Relaxed crystal structures

CoBe2As (P4/nmm), relaxed in r2SCAN:
{"group": "P4/nmm", "origin": 2, "cell": {"a": 3.64, "c": 8.129}, "sites": [["Be", "4f", 0.75, 0.25, 0.1568], ["Co", "2c", 0.25, 0.25, 0.0176], ["As", "2c", 0.25, 0.25, 0.3287]]}

Nb2BAs (P-6m2), relaxed in r2SCAN:
{"group": "P-6m2", "cell": {"a": 3.382, "c": 6.315}, "sites": [["Nb", "2g", 0, 0, 0.2152], ["B", "1c", "1/3", "2/3", 0], ["As", "1f", "2/3", "1/3", 0.5]]}

Nb2BAs (R3m), relaxed in r2SCAN:
{"group": "R3m", "cell": {"a": 3.362, "c": 18.219}, "sites": [["Nb", "3a", 0, 0, 0.0996], ["Nb", "3a", 0, 0, 0.9007], ["B", "3a", 0, 0, 0.4986], ["As", "3a", 0, 0, 0.6671]]}

TiMoBAs (P-3m1), relaxed in r2SCAN:
{"group": "P-3m1", "cell": {"a": 3.301, "c": 11.759}, "sites": [["Ti", "2d", "1/3", "2/3", 0.1024], ["Mo", "2d", "1/3", "2/3", 0.406], ["As", "2d", "1/3", "2/3", 0.7458], ["B", "1a", 0, 0, 0], ["B", "1b", 0, 0, 0.5]]}
